Relaxed structures from a DFT study of these cases:
- an O vacancy with 2 N in place of 2 O beside it near the interface of amorphous Al2O3 on amorphous InGaZnO4
- an O vacancy near the interface of amorphous Al2O3 on amorphous InGaZnO4

They can include metastable forms and reference structures, such as a clean host or a free molecule. Learned potentials proposed many of the starting structures, and made any amorphous part.

A periodic cell (Al52Ga20In20N2O155Zn20, charge +4), relaxed in r2SCAN:
269
Lattice="11 0 0 0 11 0 0 0 25.6374" pbc="T T T"
O 7.585 9.511 0.231
O 0.286 9.944 0.247
Ga 8.32 3.772 0.322
In 2.601 3.971 0.531
O 5.68 7.198 0.615
Zn 3.588 0.558 0.715
Zn 7.021 0.289 0.769
In 9.42 9.119 1.045
Ga 5.715 5.324 1.075
O 8.984 5.358 1.078
In 3.586 7.531 1.117
O 5.894 3.273 1.185
In 10.962 6.173 1.173
O 1.412 7.751 1.168
O 3.864 5.395 1.394
O 9.122 2.693 1.621
O 3.139 2.213 1.703
Zn 0.022 2.937 1.668
O 3.306 9.898 1.714
O 0.434 1.003 1.76
Zn 1.435 9.674 1.859
O 0.95 4.529 2.196
O 5.795 0.333 2.414
O 8.719 10.689 2.406
O 9.616 7.589 2.536
Ga 5.725 2.174 2.575
O 6.401 5.635 2.863
Zn 8.434 5.866 2.909
Ga 10.295 0.382 3.036
O 4.291 7.755 3.125
Ga 2.837 2.076 3.49
Zn 8.813 2.964 3.492
O 0.312 9.788 3.48
In 4.218 9.952 3.586
O 7.11 2.197 3.821
O 0.989 6.764 3.772
O 4.572 2.788 3.916
Zn 4.932 4.8 3.911
Ga 1.31 4.927 3.996
Ga 10.669 8.039 3.988
In 7.31 10.994 4.107
O 9.355 4.628 4.246
Zn 2.818 7.187 4.242
O 1.597 3.069 4.346
In 6.022 7.4 4.306
O 2.923 0.51 4.463
O 10.05 1.53 4.454
O 3.177 5.268 4.616
O 5.958 9.474 4.583
O 7.921 7 4.997
Zn 1.476 10.231 5
O 2.873 8.908 5.111
O 8.694 10.097 5.426
Ga 5.783 2.562 5.455
O 6.156 4.385 5.511
Zn 0.116 2.97 5.614
O 10.642 8.228 5.804
In 8.25 5.088 5.916
O 6.668 1.052 5.967
O 0.835 4.927 5.957
O 5.067 6.902 6.166
In 9.686 0.591 6.398
In 2.799 4.137 6.419
O 4.216 2.476 6.598
In 8.621 8.314 6.573
Zn 2.868 0.977 6.703
Zn 0.258 6.579 6.695
O 0.712 10.819 6.687
In 3.821 8.345 6.887
O 9.752 2.644 7.025
O 1.564 2.513 7.104
Zn 5.651 5.426 7.335
O 4.178 10.46 7.254
O 9.371 6.387 7.358
O 1.719 7.721 7.563
In 6.321 10.904 7.607
O 7.42 4.471 7.769
O 7.024 8.933 7.821
Ga 0.736 9.311 7.755
O 8.395 0.496 8.117
O 4.015 4.555 8.169
In 8.05 2.607 8.464
Ga 4.341 2.678 8.565
In 0.252 3.029 8.645
O 10.048 9.16 8.574
O 6.035 1.903 8.685
Zn 8.56 5.554 8.953
O 4.122 8.387 9.012
O 3.255 1.19 9.079
Ga 3.797 10.311 9.132
O 1.876 9.819 9.235
O 5.894 6.136 9.305
Zn 2.223 7.733 9.539
O 9.501 3.882 9.552
In 6.213 8.184 9.565
O 10.793 1.317 9.827
O 1.696 3.896 9.912
O 5.562 10.416 9.944
In 9.269 10.93 9.92
Zn 1.537 0.566 9.951
Ga 9.908 7.976 10.022
Ga 4.52 5.21 10.089
O 8.271 7.108 10.134
O 0.422 7.018 10.21
O 4.414 3.362 10.471
Zn 6.072 1.355 10.571
O 8.02 1.541 10.624
O 3.093 6.339 10.686
Ga 2.723 2.952 11.189
In 1.082 5.391 11.29
O 9.684 9.383 11.273
In 9.406 2.854 11.472
O 2.111 1.282 11.647
Zn 7.367 6.28 11.69
O 3.29 9.207 11.744
Ga 4.165 7.413 11.875
O 5.851 8.36 11.942
O 7.989 4.391 12.031
O 5.344 5.81 11.988
Zn 4.998 10.179 12.043
O 0.179 3.516 12.123
O 5.061 1.089 12.207
O 2.66 4.048 12.742
Ga 0.844 1.095 12.949
O 9.948 1.135 12.888
Ga 9.719 8.777 13.012
O 8.238 7.598 13.153
Ga 2.204 9.055 13.23
O 0.568 5.605 13.324
Zn 4.208 5.003 13.388
O 3.214 7.22 13.422
O 0.485 8.197 13.364
Al 7.286 4.204 13.558
Ga 5.115 1.94 13.717
Al 0.995 3.92 13.683
Ga 6.661 8.363 13.738
O 5.691 3.629 13.837
O 1.441 10.631 13.906
O 6.259 10.122 14.036
O 1.177 2.275 14.251
Al 0.599 6.822 14.509
O 9.487 9.75 14.556
In 9.485 0.791 14.875
N 8.085 5.175 14.919
N 8.559 3.993 15
O 3.134 9.179 15.013
Al 3.461 7.455 15.182
O 4.065 5.699 15.306
O 5.983 7.462 15.315
O 5.248 1.423 15.448
O 0.848 4.268 15.604
O 10.252 7.097 15.584
Al 6.179 10.878 15.615
O 1.902 6.744 15.667
Al 1.99 10.373 15.658
O 3.143 3.358 15.816
Al 1.418 2.485 16.013
Al 2.44 5.018 16.047
Al 9.988 8.839 15.991
O 7.808 0.375 16.149
O 2.225 0.945 16.34
O 10.46 1.985 16.271
Al 8.74 6.47 16.264
Al 5.373 6.025 16.416
O 0.497 9.647 16.402
O 8.392 8.236 16.505
Al 4.604 2.798 16.551
Al 9.559 3.427 16.808
O 5.589 9.675 16.764
O 5.648 4.261 16.892
Al 6.728 8.292 16.977
O 7.902 2.773 17.341
O 8.938 5.065 17.313
O 4.122 7.427 17.283
O 6.833 6.39 17.422
O 2.8 10.033 17.628
Al 7.863 1.077 17.815
Al 7.216 4.356 17.75
O 2.531 5.153 17.815
Al 4.274 9.189 17.855
O 4.287 1.94 18.01
O 1.495 2.588 17.999
Al 1.045 9.533 18.136
Al 2.639 0.998 18.169
Al 2.782 6.779 18.408
O 10.257 3.411 18.517
O 1.448 7.865 18.517
O 6.456 0.454 18.641
O 9.374 0.741 18.68
Al 1.225 4.258 18.727
O 6.838 8.502 18.744
O 10.312 9.054 18.68
O 0.959 0.206 18.818
Al 10.925 1.761 18.777
O 0.153 5.664 18.878
Al 9.491 4.99 19.294
Al 7.294 6.819 19.284
Al 10.778 7.38 19.314
O 7.506 4.725 19.432
O 9.023 6.799 19.362
Al 5.111 1.453 19.547
O 4.591 9.252 19.629
Al 9.518 10.263 19.698
O 3.342 0.792 19.909
Al 6.404 9.935 19.858
O 3.502 6.677 19.997
O 1.948 4.213 20.388
O 5.973 6.362 20.359
O 0.52 1.912 20.48
O 6.016 2.754 20.475
O 8.025 10.204 20.54
Al 1.05 0.177 20.754
Al 4.893 7.722 20.819
O 2.061 9.691 20.813
O 5.581 0.294 20.906
Al 6.176 4.585 20.853
O 9.843 4.667 20.998
O 0.181 7.41 21.026
Al 3.771 10.361 21.013
O 10.482 10.42 21.111
Al 3.002 5.444 21.152
O 6.281 8.742 21.449
Al 1.354 2.98 21.553
O 4.432 4.533 21.672
Al 1.687 8.159 21.819
Al 6.639 1.631 21.863
Al 0.12 5.757 21.903
O 3.661 8.332 22.014
O 1.903 6.287 22.23
Al 7.635 9.621 22.18
O 8.294 2.345 22.276
O 7.221 4.864 22.327
Al 8.892 4.196 22.438
O 1.077 0.461 22.546
O 2.75 2.442 22.537
O 0.531 4.004 22.688
O 3.906 10.923 22.798
Al 10.648 10.264 22.905
O 7.017 0.103 23.028
Al 4.188 3.353 22.972
O 9.111 9.087 23.008
O 9.814 5.942 23.124
O 5.643 2.372 23.163
O 0.803 8.867 23.292
Al 2.526 0.849 23.357
O 5.053 6.486 23.488
Al 6.596 5.793 23.717
Al 4.174 7.952 23.661
Al 9.306 7.47 23.793
Al 5.388 10.861 23.798
Al 8.75 1.744 23.902
O 10.056 0.564 24.195
O 9.363 3.552 24.219
O 7.6 7.194 24.205
O 5.396 9.147 24.259
Al 0.143 3.965 24.376
O 4.098 3.495 24.728
O 2.864 8.082 24.8
O 2.184 0.544 25.011
Al 1.073 8.419 25.039
Al 5.757 2.659 25.055
O 6.71 4.637 25.094
O 7.545 1.979 25.208
O 1.036 5.192 25.239
O 10.3 7.685 25.249
Al 6.583 8.252 25.218
O 5.242 0.83 25.291
O 0.647 2.611 25.38
Al 0.48 0.779 25.53

A periodic cell (Al52Ga20In20N2O155Zn20, charge +3, net moment 1 μB), relaxed in r2SCAN:
269
Lattice="11 0 0 0 11 0 0 0 25.6374" pbc="T T T"
O 7.576 9.511 0.226
O 0.273 9.941 0.242
Ga 8.313 3.771 0.318
In 2.587 3.974 0.529
Zn 6.987 0.283 0.745
Zn 3.564 0.566 0.706
O 5.694 7.213 0.658
In 9.408 9.116 1.046
Ga 5.704 5.327 1.08
O 8.982 5.354 1.084
In 3.58 7.538 1.109
O 5.862 3.261 1.185
In 10.955 6.171 1.168
O 1.399 7.75 1.161
O 3.852 5.404 1.377
O 9.105 2.689 1.62
O 3.107 2.216 1.695
Zn 0.008 2.93 1.658
O 3.308 9.89 1.691
O 0.415 0.997 1.752
Zn 1.434 9.675 1.85
O 0.941 4.521 2.193
O 5.803 0.328 2.405
O 8.732 10.665 2.429
O 9.621 7.585 2.537
Ga 5.743 2.166 2.582
O 6.396 5.614 2.869
Zn 8.437 5.859 2.917
Ga 10.307 0.365 3.052
O 4.283 7.751 3.119
Ga 2.835 2.068 3.487
Zn 8.822 2.947 3.498
O 0.336 9.782 3.489
In 4.221 9.945 3.571
O 7.119 2.18 3.833
O 1.001 6.756 3.764
O 4.576 2.768 3.916
Zn 4.941 4.779 3.93
Ga 1.312 4.918 3.994
Ga 10.686 8.033 3.983
In 7.32 10.983 4.117
O 9.357 4.614 4.248
O 1.597 3.061 4.349
Zn 2.828 7.176 4.256
In 6.021 7.388 4.29
O 2.925 0.485 4.414
O 10.059 1.517 4.468
O 3.18 5.253 4.611
O 5.969 9.46 4.557
O 7.92 6.984 4.989
Zn 1.501 10.23 5.016
O 2.888 8.897 5.121
O 8.704 10.099 5.446
Ga 5.77 2.537 5.473
O 6.157 4.359 5.52
Zn 0.12 2.968 5.627
O 10.644 8.219 5.796
In 8.256 5.075 5.919
O 6.658 1.028 5.978
O 0.84 4.931 5.954
O 5.063 6.889 6.146
In 9.701 0.583 6.428
In 2.801 4.135 6.426
O 4.204 2.461 6.606
In 8.626 8.302 6.566
Zn 0.27 6.586 6.702
O 0.74 10.814 6.71
Zn 2.845 0.974 6.818
In 3.845 8.343 6.896
O 9.755 2.64 7.037
O 1.552 2.525 7.122
Zn 5.653 5.422 7.332
O 4.186 10.45 7.265
O 9.377 6.382 7.354
O 1.73 7.728 7.576
In 6.336 10.899 7.642
O 7.435 4.464 7.767
O 7.033 8.916 7.814
Ga 0.76 9.319 7.801
O 8.409 0.492 8.149
O 4.016 4.561 8.159
In 8.065 2.608 8.487
Ga 4.352 2.7 8.578
O 10.069 9.171 8.605
O 6.046 1.924 8.694
In 0.252 3.048 8.671
Zn 8.558 5.562 8.955
O 4.148 8.38 9.023
O 3.262 1.189 9.05
Ga 3.823 10.299 9.15
O 5.912 6.136 9.261
O 1.906 9.819 9.27
O 9.496 3.888 9.572
Zn 2.254 7.718 9.55
In 6.25 8.175 9.579
O 10.821 1.315 9.82
O 1.696 3.934 9.914
O 5.598 10.429 9.915
Zn 1.565 0.573 9.974
In 9.293 10.941 9.967
Ga 4.573 5.233 10.132
O 8.297 7.113 10.145
Ga 9.931 7.992 10.061
O 0.444 7.028 10.214
O 4.413 3.378 10.469
Zn 6.087 1.359 10.576
O 8.037 1.554 10.645
O 3.121 6.357 10.716
Ga 2.717 2.998 11.197
In 1.094 5.421 11.324
O 9.74 9.394 11.318
In 9.41 2.877 11.514
O 2.131 1.321 11.65
Zn 7.449 6.285 11.741
O 3.348 9.212 11.781
O 5.388 5.825 11.94
Ga 4.224 7.44 11.887
O 5.93 8.371 11.895
O 0.188 3.552 12.129
O 8.013 4.403 12.08
Zn 5.059 10.178 12.097
O 5.066 1.087 12.19
O 2.653 4.096 12.739
O 9.969 1.123 12.886
Ga 0.869 1.102 12.957
O 8.315 7.613 13.147
Ga 9.81 8.789 13.075
O 0.564 5.646 13.348
Ga 2.29 9.034 13.296
Zn 4.182 5.091 13.37
O 0.566 8.199 13.418
O 3.394 7.221 13.495
Al 7.298 4.188 13.607
Ga 5.094 1.962 13.692
Al 0.991 3.96 13.707
Ga 6.737 8.373 13.711
O 5.654 3.648 13.75
O 1.48 10.64 13.89
O 6.302 10.126 13.986
O 1.165 2.302 14.245
Al 0.672 6.826 14.584
O 9.499 9.733 14.627
In 9.506 0.789 14.886
O 3.168 9.197 15.033
N 8.409 3.962 15.084
N 7.716 5.249 15.064
O 5.944 7.47 15.213
O 4.211 5.654 15.345
Al 3.67 7.476 15.32
O 5.235 1.367 15.396
O 0.933 4.312 15.59
O 10.3 7.099 15.646
Al 1.993 10.387 15.646
Al 6.206 10.852 15.583
O 2.039 6.731 15.65
O 3.177 3.328 15.812
Al 5.883 5.66 15.896
Al 1.419 2.521 16.007
O 7.809 0.393 16.145
Al 2.567 5.015 16.052
Al 9.948 8.825 16.116
Al 8.752 6.413 16.171
O 2.184 0.964 16.324
O 10.444 2.034 16.255
O 0.509 9.646 16.387
Al 4.62 2.708 16.526
O 8.305 8.146 16.463
O 5.601 9.667 16.732
Al 9.474 3.432 16.795
O 5.746 4.058 16.789
Al 6.609 8.162 16.959
O 8.906 5.084 17.34
O 3.994 7.627 17.258
O 6.674 6.316 17.418
O 7.923 2.748 17.482
O 2.786 10.123 17.662
Al 7.849 1.052 17.828
Al 7.187 4.324 17.781
O 2.526 5.18 17.819
Al 4.261 9.275 17.846
O 4.276 1.884 17.996
O 1.491 2.597 17.999
Al 1.042 9.555 18.112
Al 2.61 1.011 18.161
Al 2.781 6.841 18.341
O 10.268 3.439 18.499
O 1.408 7.896 18.532
O 6.437 0.432 18.647
O 10.243 9.055 18.565
O 9.369 0.735 18.679
Al 1.204 4.288 18.691
O 6.772 8.462 18.728
O 0.92 0.211 18.825
Al 10.905 1.784 18.773
O 0.131 5.69 18.875
Al 9.473 5.014 19.268
Al 7.238 6.777 19.25
Al 10.74 7.394 19.29
O 8.979 6.814 19.367
Al 5.093 1.46 19.545
O 7.465 4.748 19.451
O 4.568 9.305 19.633
Al 9.507 10.249 19.667
Al 6.388 9.921 19.84
O 3.304 0.837 19.934
O 3.481 6.709 19.956
O 1.923 4.219 20.363
O 5.95 6.378 20.402
O 0.488 1.915 20.484
O 5.983 2.772 20.473
O 8.015 10.177 20.517
Al 1.036 0.183 20.743
Al 4.857 7.746 20.777
O 2.065 9.705 20.826
O 5.569 0.316 20.909
Al 6.144 4.606 20.863
O 9.813 4.677 20.98
O 0.141 7.441 21.008
Al 3.761 10.404 20.999
Al 2.978 5.466 21.098
O 10.479 10.384 21.081
Al 1.337 2.996 21.53
O 6.238 8.768 21.452
O 4.395 4.557 21.672
Al 1.672 8.159 21.797
Al 6.609 1.646 21.856
Al 0.087 5.771 21.869
O 3.639 8.284 22.018
O 1.865 6.286 22.187
Al 7.612 9.623 22.162
O 8.272 2.346 22.267
O 7.197 4.858 22.342
Al 8.874 4.197 22.424
O 1.047 0.454 22.541
O 2.721 2.449 22.535
O 0.499 4.005 22.671
O 3.884 10.921 22.794
Al 10.63 10.252 22.884
O 7 0.107 23.024
Al 4.157 3.369 22.967
O 9.088 9.089 22.998
O 9.796 5.947 23.111
O 5.62 2.39 23.159
Al 2.498 0.85 23.343
O 0.782 8.858 23.283
O 5.031 6.457 23.587
Al 6.587 5.785 23.734
Al 4.158 7.932 23.659
Al 9.292 7.473 23.783
Al 5.368 10.848 23.785
Al 8.725 1.737 23.891
O 10.03 0.556 24.185
O 9.341 3.552 24.212
O 7.59 7.192 24.208
O 5.378 9.138 24.259
Al 0.124 3.963 24.36
O 4.076 3.492 24.727
O 2.847 8.084 24.797
O 2.162 0.546 25
Al 1.057 8.417 25.03
Al 5.733 2.655 25.051
O 6.708 4.635 25.115
O 7.524 1.975 25.203
O 1.02 5.184 25.232
O 10.284 7.684 25.244
Al 6.569 8.247 25.219
O 5.22 0.824 25.276
O 0.616 2.607 25.369
Al 0.455 0.774 25.518

A periodic cell (Al52Ga20In20N2O155Zn20, charge +4), relaxed in r2SCAN:
269
Lattice="11 0 0 0 11 0 0 0 25.6374" pbc="T T T"
O 0.276 9.934 0.244
Ga 8.279 3.729 0.307
O 7.594 9.508 0.259
In 2.59 3.974 0.546
Zn 6.896 0.264 0.638
O 5.665 7.21 0.583
Zn 3.562 0.546 0.669
O 9.021 5.311 0.983
Ga 5.71 5.339 1.069
In 10.995 6.141 1.117
In 3.595 7.559 1.102
O 1.421 7.735 1.127
In 9.436 9.084 1.06
O 5.929 3.247 1.211
O 3.864 5.411 1.407
O 3.135 2.209 1.647
O 9.046 2.638 1.615
Zn 10.948 2.912 1.622
O 3.388 9.835 1.624
O 0.458 1 1.723
Zn 1.514 9.667 1.797
O 0.94 4.465 2.183
O 5.817 0.301 2.3
O 9.722 7.503 2.491
Ga 5.807 2.104 2.587
O 8.893 10.48 2.614
O 6.449 5.661 2.824
Zn 8.473 5.805 2.794
Ga 10.465 0.318 3.072
O 4.428 7.81 3.121
Ga 2.895 2.026 3.435
Zn 8.845 2.851 3.517
O 0.489 9.733 3.472
In 4.42 9.98 3.481
O 1.17 6.723 3.727
O 7.125 2.024 3.924
O 4.625 2.73 3.9
Zn 4.981 4.784 3.871
Ga 10.836 7.964 3.9
Ga 1.336 4.861 3.978
O 9.338 4.589 4.122
In 7.687 0.009 4.283
O 3.039 0.405 4.257
Zn 2.988 7.146 4.297
In 6.163 7.469 4.261
O 10.015 1.443 4.42
O 1.669 2.969 4.381
O 3.219 5.194 4.587
O 6.167 9.604 4.627
O 8.044 7.063 4.958
Zn 1.686 10.169 4.957
O 3.074 8.861 5.18
O 6.182 4.346 5.412
Ga 5.78 2.536 5.484
Zn 0.138 2.656 5.6
O 10.764 8.187 5.705
In 8.314 5.124 5.792
O 0.809 4.821 5.866
O 5.184 6.859 6.055
O 8.618 10.267 6.067
In 2.77 3.994 6.324
O 6.915 1.418 6.406
O 4.221 2.361 6.632
Zn 0.39 6.516 6.617
In 8.82 8.207 6.622
O 1.098 10.735 6.74
In 4.061 8.304 6.92
Zn 2.862 0.896 6.992
O 9.823 2.394 7.07
O 1.563 2.497 7.218
Zn 5.697 5.38 7.214
In 10.007 0.273 7.33
O 9.517 6.279 7.302
O 4.544 10.362 7.354
In 6.705 10.614 7.398
O 7.456 4.519 7.591
O 1.922 7.533 7.553
Ga 1.084 9.164 7.73
O 7.113 8.638 7.845
O 4.004 4.538 8.026
In 7.897 2.525 8.062
O 10.305 9.093 8.294
Ga 4.377 2.633 8.621
O 8.309 0.431 8.689
In 0.17 3.044 8.692
Zn 8.495 5.545 8.866
O 3.373 1.051 9.03
O 6.087 2.176 9.017
O 4.262 8.251 9.049
Ga 4.061 10.198 9.207
O 10.902 0.997 9.342
O 5.938 5.993 9.328
O 2.103 9.694 9.281
O 9.289 3.769 9.424
Zn 2.352 7.611 9.573
In 6.332 8.035 9.675
Ga 4.364 5.213 9.777
Zn 1.667 0.48 9.903
Ga 10.063 8.102 9.859
O 1.406 4.071 10.024
O 8.473 7.138 9.99
O 0.528 7.08 10.258
O 5.652 10.206 10.254
O 4.135 3.483 10.43
In 9.358 0.286 10.612
Zn 6.175 1.191 10.625
O 3.275 6.316 10.811
Ga 2.525 3.15 11.241
O 9.757 9.339 11.161
O 7.948 1.571 11.384
In 8.873 3.374 11.409
O 1.946 1.448 11.538
In 0.77 5.473 11.507
O 7.688 4.966 11.909
Zn 8.101 6.825 11.862
Ga 4.2 7.467 11.954
O 6.042 7.711 12.011
O 3.463 9.192 11.966
O 5.121 1.162 12.242
O 10.684 3.619 12.209
Zn 5.119 10.247 12.339
O 10.235 0.318 12.694
O 2.152 4.199 12.789
Ga 0.933 1.014 12.977
Ga 9.96 9.292 13.061
O 8.491 8.042 13.239
O 5.301 3.928 13.372
Al 6.886 4.675 13.404
Ga 2.292 9.08 13.39
O 0.092 5.697 13.547
O 3.54 6.96 13.547
O 0.585 8.298 13.452
Ga 5.784 2.127 13.578
Zn 3.7 4.966 13.678
Al 0.476 3.963 13.802
Ga 6.748 8.125 13.909
N 7.642 3.03 14.009
O 6.222 9.964 13.986
O 1.772 10.757 13.957
O 0.724 2.265 14.272
O 6.97 5.984 14.471
N 8.722 2.803 14.554
Al 0.435 6.97 14.684
O 9.654 9.859 14.8
In 9.484 0.846 14.938
O 3.129 9.092 15.082
O 5.292 1.472 15.26
Al 3.649 7.433 15.406
O 5.616 7.703 15.427
Al 6.125 10.879 15.527
O 4.092 5.66 15.607
O 1.913 6.661 15.551
O 3.013 3.41 15.708
Al 2.109 10.408 15.733
O 0.569 4.18 15.787
Al 5.819 5.821 15.831
Al 1.375 2.451 16.015
O 10.304 7.268 16.005
O 7.731 0.281 16.144
Al 2.386 5.04 16.133
O 2.35 1.029 16.294
Al 4.573 2.765 16.344
Al 9.949 9.017 16.325
O 0.612 9.712 16.432
O 10.613 1.834 16.548
O 5.865 4.063 16.486
O 8.218 8.388 16.477
Al 9.827 3.477 16.644
O 8.824 4.95 16.638
Al 8.8 6.695 16.795
O 5.506 9.83 16.813
Al 6.531 8.333 16.941
O 8.139 2.677 17.225
O 6.819 6.383 17.25
Al 7.341 4.199 17.445
O 3.901 7.659 17.355
Al 7.852 1.038 17.741
O 2.801 10.19 17.671
O 4.341 2.036 17.915
O 2.425 5.213 17.871
Al 4.229 9.297 17.901
O 1.551 2.622 18.019
Al 2.683 1.113 18.145
Al 1.101 9.606 18.135
O 10.298 3.528 18.439
Al 2.765 6.842 18.427
O 10.215 9.089 18.477
Al 10.877 1.762 18.584
O 1.409 7.931 18.584
O 6.468 0.49 18.667
O 9.326 0.735 18.68
O 8.983 6.757 18.707
O 6.669 8.411 18.734
O 0.917 0.241 18.813
Al 1.19 4.254 18.767
O 0.132 5.684 19.012
O 7.581 4.742 19.134
Al 7.157 6.665 19.062
Al 10.767 7.414 19.209
Al 9.465 4.941 19.261
Al 5.143 1.522 19.475
Al 9.477 10.266 19.638
O 4.545 9.329 19.671
Al 6.36 9.936 19.836
O 3.384 0.898 19.855
O 3.502 6.674 20.004
O 5.982 6.31 20.329
O 0.418 1.966 20.395
O 6.005 2.832 20.449
O 1.927 4.194 20.408
O 8 10.083 20.485
Al 0.948 0.241 20.7
Al 4.867 7.724 20.805
O 2.027 9.782 20.787
O 5.588 0.36 20.896
Al 6.052 4.596 20.92
O 9.658 4.799 20.974
O 10.987 7.517 20.962
Al 3.738 10.462 20.953
Al 2.925 5.466 21.147
O 10.435 10.394 21.06
Al 1.266 2.968 21.531
O 6.21 8.749 21.475
O 4.349 4.562 21.712
Al 6.607 1.669 21.828
Al 10.99 5.832 21.826
Al 1.619 8.222 21.76
O 3.581 8.304 21.989
O 1.749 6.342 22.12
O 8.263 2.362 22.245
Al 7.595 9.61 22.153
O 7.157 4.861 22.341
O 0.986 0.533 22.494
Al 8.841 4.206 22.453
O 2.661 2.476 22.563
O 0.37 4.003 22.611
O 3.849 10.95 22.743
Al 10.59 10.273 22.865
O 7.01 0.119 22.999
Al 4.12 3.353 22.985
O 9.069 9.092 22.997
O 5.593 2.389 23.13
O 9.758 5.961 23.122
Al 2.453 0.852 23.316
O 0.772 8.911 23.256
O 5.028 6.519 23.467
Al 4.145 7.986 23.624
Al 6.556 5.812 23.729
Al 5.348 10.89 23.717
Al 9.268 7.486 23.794
Al 8.704 1.724 23.863
O 10.005 0.541 24.172
O 9.306 3.543 24.206
O 7.569 7.207 24.211
O 5.375 9.186 24.237
Al 0.098 3.949 24.332
O 4.079 3.511 24.737
O 2.841 8.093 24.766
O 2.142 0.522 24.968
Al 5.725 2.677 25.046
Al 1.061 8.43 25.001
O 6.661 4.636 25.093
O 5.188 0.847 25.216
O 7.497 1.967 25.163
O 1.046 5.149 25.189
O 10.3 7.685 25.221
Al 6.56 8.285 25.203
O 0.572 2.588 25.337
Al 0.444 0.764 25.501
